Relaxed structures from a DFT study of AlBrCl2 adsorbed on Al-terminated γ-TiAl(110)

They can include metastable forms and reference structures, such as a clean host or a free molecule. Learned potentials proposed many of the starting structures, and made any amorphous part.

A slab (Al49BrCl2Ti36), relaxed in rev-vdW-DF2 with the first 48 atoms held:
88
Lattice="12.1905 0 0 -4.0635 11.2331 0 0 0 25" pbc="T T F"
Al 0 1.404 6
Al 4.064 1.404 6
Al 8.127 1.404 6
Al 0 4.212 6
Al 4.064 4.212 6
Al 8.127 4.212 6
Al 0 7.021 6
Al 4.064 7.021 6
Al 8.127 7.021 6
Al 0 9.829 6
Al 4.064 9.829 6
Al 8.127 9.829 6
Ti 2.032 0 7.404
Ti 6.095 0 7.404
Ti 10.159 0 7.404
Ti 2.032 2.808 7.404
Ti 6.095 2.808 7.404
Ti 10.159 2.808 7.404
Ti -2.032 5.617 7.404
Ti 2.032 5.617 7.404
Ti 6.095 5.617 7.404
Ti -2.032 8.425 7.404
Ti 2.032 8.425 7.404
Ti 6.095 8.425 7.404
Al 0 1.404 8.808
Al 4.064 1.404 8.808
Al 8.127 1.404 8.808
Al 0 4.212 8.808
Al 4.064 4.212 8.808
Al 8.127 4.212 8.808
Al 0 7.021 8.808
Al 4.064 7.021 8.808
Al 8.127 7.021 8.808
Al 0 9.829 8.808
Al 4.064 9.829 8.808
Al 8.127 9.829 8.808
Ti 2.032 0 10.212
Ti 6.095 0 10.212
Ti 10.159 0 10.212
Ti 2.032 2.808 10.212
Ti 6.095 2.808 10.212
Ti 10.159 2.808 10.212
Ti -2.032 5.617 10.212
Ti 2.032 5.617 10.212
Ti 6.095 5.617 10.212
Ti -2.032 8.425 10.212
Ti 2.032 8.425 10.212
Ti 6.095 8.425 10.212
Al 0.004 1.408 11.644
Al 8.131 1.403 11.633
Al 0.005 4.204 11.644
Al 4.053 4.204 11.634
Al 8.135 4.221 11.636
Al 0 7.026 11.627
Al 4.06 7.015 11.631
Al 8.132 7.019 11.638
Al 0 9.84 11.638
Al 4.061 9.829 11.631
Al 8.128 9.825 11.625
Al 4.058 1.41 11.651
Ti 6.129 2.81 13.048
Ti 10.15 2.816 13.05
Ti 2.026 5.609 13.028
Ti -2.027 8.44 13.041
Ti 2.039 8.424 13.033
Ti 6.081 8.413 13.035
Ti 6.095 11.227 13.043
Ti 2.04 0.016 13.072
Ti 6.096 0.012 13.059
Ti 1.997 2.791 13.142
Ti -2.001 5.62 13.068
Ti 6.089 5.608 13.051
Al 4.078 4.213 14.338
Al 0.004 7.048 14.344
Al 8.109 9.798 14.329
Al 8.141 1.403 14.384
Al 8.141 4.222 14.377
Al 4.053 7.011 14.365
Al 8.13 7.018 14.354
Al 0.012 9.836 14.367
Al 4.064 9.827 14.361
Al -0.125 1.359 14.477
Al 4.139 1.409 14.482
Al -0.035 4.25 14.483
Al 1.905 2.652 15.822
Cl 0.353 1.148 16.794
Cl 0.855 4.4 16.862
Br 3.829 1.966 17.146

A slab (Al49BrCl2Ti36), relaxed in rev-vdW-DF2 with the first 48 atoms held:
88
Lattice="12.1905 0 0 -4.0635 11.2331 0 0 0 25" pbc="T T F"
Al 0 1.404 6
Al 4.064 1.404 6
Al 8.127 1.404 6
Al 0 4.212 6
Al 4.064 4.212 6
Al 8.127 4.212 6
Al 0 7.021 6
Al 4.064 7.021 6
Al 8.127 7.021 6
Al 0 9.829 6
Al 4.064 9.829 6
Al 8.127 9.829 6
Ti 2.032 0 7.404
Ti 6.095 0 7.404
Ti 10.159 0 7.404
Ti 2.032 2.808 7.404
Ti 6.095 2.808 7.404
Ti 10.159 2.808 7.404
Ti -2.032 5.617 7.404
Ti 2.032 5.617 7.404
Ti 6.095 5.617 7.404
Ti -2.032 8.425 7.404
Ti 2.032 8.425 7.404
Ti 6.095 8.425 7.404
Al 0 1.404 8.808
Al 4.064 1.404 8.808
Al 8.127 1.404 8.808
Al 0 4.212 8.808
Al 4.064 4.212 8.808
Al 8.127 4.212 8.808
Al 0 7.021 8.808
Al 4.064 7.021 8.808
Al 8.127 7.021 8.808
Al 0 9.829 8.808
Al 4.064 9.829 8.808
Al 8.127 9.829 8.808
Ti 2.032 0 10.212
Ti 6.095 0 10.212
Ti 10.159 0 10.212
Ti 2.032 2.808 10.212
Ti 6.095 2.808 10.212
Ti 10.159 2.808 10.212
Ti -2.032 5.617 10.212
Ti 2.032 5.617 10.212
Ti 6.095 5.617 10.212
Ti -2.032 8.425 10.212
Ti 2.032 8.425 10.212
Ti 6.095 8.425 10.212
Al -0.001 1.407 11.636
Al 4.066 1.407 11.633
Al 8.124 1.407 11.631
Al 0 4.203 11.635
Al 0.001 7.023 11.63
Al 4.068 7.012 11.636
Al 8.122 7.011 11.636
Al 0 9.831 11.634
Al 4.061 9.828 11.63
Al 8.129 9.829 11.63
Al 4.073 4.22 11.65
Al 8.119 4.221 11.65
Ti 2.025 -0.001 13.041
Ti 6.099 0.006 13.039
Ti -2.003 5.611 13.043
Ti 2.005 5.61 13.042
Ti -2.031 8.424 13.048
Ti 2.03 8.424 13.048
Ti 6.096 8.422 13.021
Ti 6.097 11.226 13.034
Ti 2.05 2.809 13.065
Ti 6.098 2.823 13.068
Ti 10.137 2.811 13.062
Ti 6.095 5.611 13.154
Al 4.03 7.041 14.347
Al 8.161 7.04 14.348
Al -0.005 1.405 14.364
Al 4.063 1.385 14.354
Al 8.132 1.384 14.354
Al -0.001 4.202 14.388
Al 0.001 7.021 14.373
Al 0.001 9.83 14.357
Al 4.064 9.823 14.357
Al 8.126 9.828 14.361
Al 3.986 4.199 14.517
Al 8.206 4.197 14.517
Al 6.098 5.557 15.886
Cl 4.358 4.297 16.855
Cl 7.832 4.282 16.852
Br 6.119 7.409 17.329

A slab (Al49BrCl2Ti36), relaxed in rev-vdW-DF2 with the first 48 atoms held:
88
Lattice="12.1905 0 0 -4.0635 11.2331 0 0 0 25" pbc="T T F"
Al 0 1.404 6
Al 4.064 1.404 6
Al 8.127 1.404 6
Al 0 4.212 6
Al 4.064 4.212 6
Al 8.127 4.212 6
Al 0 7.021 6
Al 4.064 7.021 6
Al 8.127 7.021 6
Al 0 9.829 6
Al 4.064 9.829 6
Al 8.127 9.829 6
Ti 2.032 0 7.404
Ti 6.095 0 7.404
Ti 10.159 0 7.404
Ti 2.032 2.808 7.404
Ti 6.095 2.808 7.404
Ti 10.159 2.808 7.404
Ti -2.032 5.617 7.404
Ti 2.032 5.617 7.404
Ti 6.095 5.617 7.404
Ti -2.032 8.425 7.404
Ti 2.032 8.425 7.404
Ti 6.095 8.425 7.404
Al 0 1.404 8.808
Al 4.064 1.404 8.808
Al 8.127 1.404 8.808
Al 0 4.212 8.808
Al 4.064 4.212 8.808
Al 8.127 4.212 8.808
Al 0 7.021 8.808
Al 4.064 7.021 8.808
Al 8.127 7.021 8.808
Al 0 9.829 8.808
Al 4.064 9.829 8.808
Al 8.127 9.829 8.808
Ti 2.032 0 10.212
Ti 6.095 0 10.212
Ti 10.159 0 10.212
Ti 2.032 2.808 10.212
Ti 6.095 2.808 10.212
Ti 10.159 2.808 10.212
Ti -2.032 5.617 10.212
Ti 2.032 5.617 10.212
Ti 6.095 5.617 10.212
Ti -2.032 8.425 10.212
Ti 2.032 8.425 10.212
Ti 6.095 8.425 10.212
Al -0.001 1.407 11.636
Al 4.067 1.406 11.633
Al 8.124 1.407 11.631
Al 0 4.203 11.635
Al 0 7.024 11.63
Al 4.068 7.012 11.636
Al 8.122 7.011 11.636
Al 0.001 9.831 11.634
Al 4.061 9.828 11.63
Al 8.129 9.829 11.63
Al 4.073 4.22 11.65
Al 8.119 4.22 11.65
Ti 2.025 -0.001 13.041
Ti 6.099 0.006 13.039
Ti -2.004 5.611 13.043
Ti 2.005 5.61 13.041
Ti -2.03 8.424 13.048
Ti 2.03 8.424 13.048
Ti 6.096 8.422 13.02
Ti 6.097 11.226 13.034
Ti 2.049 2.809 13.065
Ti 6.098 2.823 13.068
Ti 10.138 2.811 13.062
Ti 6.095 5.61 13.153
Al 4.031 7.041 14.349
Al 8.16 7.04 14.348
Al -0.006 1.404 14.363
Al 4.063 1.385 14.352
Al 8.132 1.385 14.354
Al -0.001 4.202 14.388
Al 0.001 7.021 14.373
Al 0.001 9.83 14.357
Al 4.064 9.823 14.357
Al 8.126 9.828 14.36
Al 3.985 4.198 14.516
Al 8.205 4.198 14.517
Al 6.095 5.554 15.884
Cl 4.358 4.284 16.852
Cl 7.834 4.291 16.855
Br 6.089 7.408 17.325

A slab (Al49BrCl2Ti36), relaxed in rev-vdW-DF2 with the first 48 atoms held:
88
Lattice="12.1905 0 0 -4.0635 11.2331 0 0 0 25" pbc="T T F"
Al 0 1.404 6
Al 4.064 1.404 6
Al 8.127 1.404 6
Al 0 4.212 6
Al 4.064 4.212 6
Al 8.127 4.212 6
Al 0 7.021 6
Al 4.064 7.021 6
Al 8.127 7.021 6
Al 0 9.829 6
Al 4.064 9.829 6
Al 8.127 9.829 6
Ti 2.032 0 7.404
Ti 6.095 0 7.404
Ti 10.159 0 7.404
Ti 2.032 2.808 7.404
Ti 6.095 2.808 7.404
Ti 10.159 2.808 7.404
Ti -2.032 5.617 7.404
Ti 2.032 5.617 7.404
Ti 6.095 5.617 7.404
Ti -2.032 8.425 7.404
Ti 2.032 8.425 7.404
Ti 6.095 8.425 7.404
Al 0 1.404 8.808
Al 4.064 1.404 8.808
Al 8.127 1.404 8.808
Al 0 4.212 8.808
Al 4.064 4.212 8.808
Al 8.127 4.212 8.808
Al 0 7.021 8.808
Al 4.064 7.021 8.808
Al 8.127 7.021 8.808
Al 0 9.829 8.808
Al 4.064 9.829 8.808
Al 8.127 9.829 8.808
Ti 2.032 0 10.212
Ti 6.095 0 10.212
Ti 10.159 0 10.212
Ti 2.032 2.808 10.212
Ti 6.095 2.808 10.212
Ti 10.159 2.808 10.212
Ti -2.032 5.617 10.212
Ti 2.032 5.617 10.212
Ti 6.095 5.617 10.212
Ti -2.032 8.425 10.212
Ti 2.032 8.425 10.212
Ti 6.095 8.425 10.212
Al 0 1.414 11.633
Al 0.001 4.211 11.636
Al 4.066 4.209 11.631
Al 8.123 4.21 11.632
Al -0.001 7.021 11.632
Al 4.066 7.022 11.632
Al 8.126 7.018 11.633
Al 0.006 9.837 11.636
Al 4.059 9.838 11.637
Al 8.126 9.826 11.628
Al 4.072 1.396 11.65
Al 8.117 1.396 11.652
Ti 2 0.006 13.037
Ti 10.189 0.007 13.038
Ti -2.026 5.617 13.04
Ti 2.031 5.625 13.037
Ti 6.091 5.608 13.038
Ti -2.038 8.425 13.044
Ti 2.031 8.429 13.026
Ti 6.1 8.424 13.047
Ti 2.05 2.806 13.058
Ti 6.09 2.792 13.071
Ti 10.143 2.808 13.062
Ti 6.097 0.005 13.161
Al 8.129 4.232 14.35
Al -0.04 9.812 14.342
Al 4.104 9.807 14.348
Al 0.002 1.415 14.387
Al 0.005 4.213 14.363
Al 4.06 4.228 14.357
Al -0.001 7.024 14.362
Al 4.066 7.026 14.358
Al 8.126 7.018 14.356
Al 8.127 9.829 14.372
Al 3.986 1.412 14.518
Al 8.211 1.419 14.516
Al 6.124 0.036 15.897
Cl 7.847 1.365 16.84
Br 4.247 1.3 17.036
Cl 2.224 9.548 17.218

A slab (Al49BrCl2Ti36), relaxed in rev-vdW-DF2 with the first 48 atoms held:
88
Lattice="12.1905 0 0 -4.0635 11.2331 0 0 0 25" pbc="T T F"
Al 0 1.404 6
Al 4.064 1.404 6
Al 8.127 1.404 6
Al 0 4.212 6
Al 4.064 4.212 6
Al 8.127 4.212 6
Al 0 7.021 6
Al 4.064 7.021 6
Al 8.127 7.021 6
Al 0 9.829 6
Al 4.064 9.829 6
Al 8.127 9.829 6
Ti 2.032 0 7.404
Ti 6.095 0 7.404
Ti 10.159 0 7.404
Ti 2.032 2.808 7.404
Ti 6.095 2.808 7.404
Ti 10.159 2.808 7.404
Ti -2.032 5.617 7.404
Ti 2.032 5.617 7.404
Ti 6.095 5.617 7.404
Ti -2.032 8.425 7.404
Ti 2.032 8.425 7.404
Ti 6.095 8.425 7.404
Al 0 1.404 8.808
Al 4.064 1.404 8.808
Al 8.127 1.404 8.808
Al 0 4.212 8.808
Al 4.064 4.212 8.808
Al 8.127 4.212 8.808
Al 0 7.021 8.808
Al 4.064 7.021 8.808
Al 8.127 7.021 8.808
Al 0 9.829 8.808
Al 4.064 9.829 8.808
Al 8.127 9.829 8.808
Ti 2.032 0 10.212
Ti 6.095 0 10.212
Ti 10.159 0 10.212
Ti 2.032 2.808 10.212
Ti 6.095 2.808 10.212
Ti 10.159 2.808 10.212
Ti -2.032 5.617 10.212
Ti 2.032 5.617 10.212
Ti 6.095 5.617 10.212
Ti -2.032 8.425 10.212
Ti 2.032 8.425 10.212
Ti 6.095 8.425 10.212
Al -0.002 1.404 11.631
Al 4.065 1.4 11.626
Al 8.127 1.415 11.638
Al 0.004 4.211 11.633
Al 4.068 4.216 11.644
Al 0.008 7.028 11.636
Al 4.068 7.012 11.645
Al 8.117 7.012 11.634
Al 0.005 9.827 11.638
Al 4.064 9.833 11.627
Al 8.124 9.823 11.631
Al 8.121 4.218 11.651
Ti 6.101 0.014 13.04
Ti 2.033 2.801 13.044
Ti -1.997 5.617 13.048
Ti 2.023 5.623 13.05
Ti 6.09 8.417 13.029
Ti -2.046 11.221 13.035
Ti 6.102 11.231 13.034
Ti 6.104 2.823 13.071
Ti 10.159 2.82 13.06
Ti 6.061 5.598 13.142
Ti -2.036 8.415 13.051
Ti 2.062 8.427 13.069
Al 4.047 1.372 14.33
Al 8.143 7.02 14.338
Al 4.068 9.854 14.345
Al 0 1.401 14.361
Al 8.139 1.41 14.367
Al 0.014 4.21 14.384
Al 0.014 7.028 14.377
Al 0.004 9.826 14.354
Al 8.118 9.818 14.365
Al 3.938 4.165 14.478
Al 8.203 4.217 14.483
Al 4.032 7.057 14.481
Al 5.972 5.453 15.822
Cl 4.416 3.953 16.796
Cl 4.942 7.202 16.866
Br 7.897 4.756 17.142
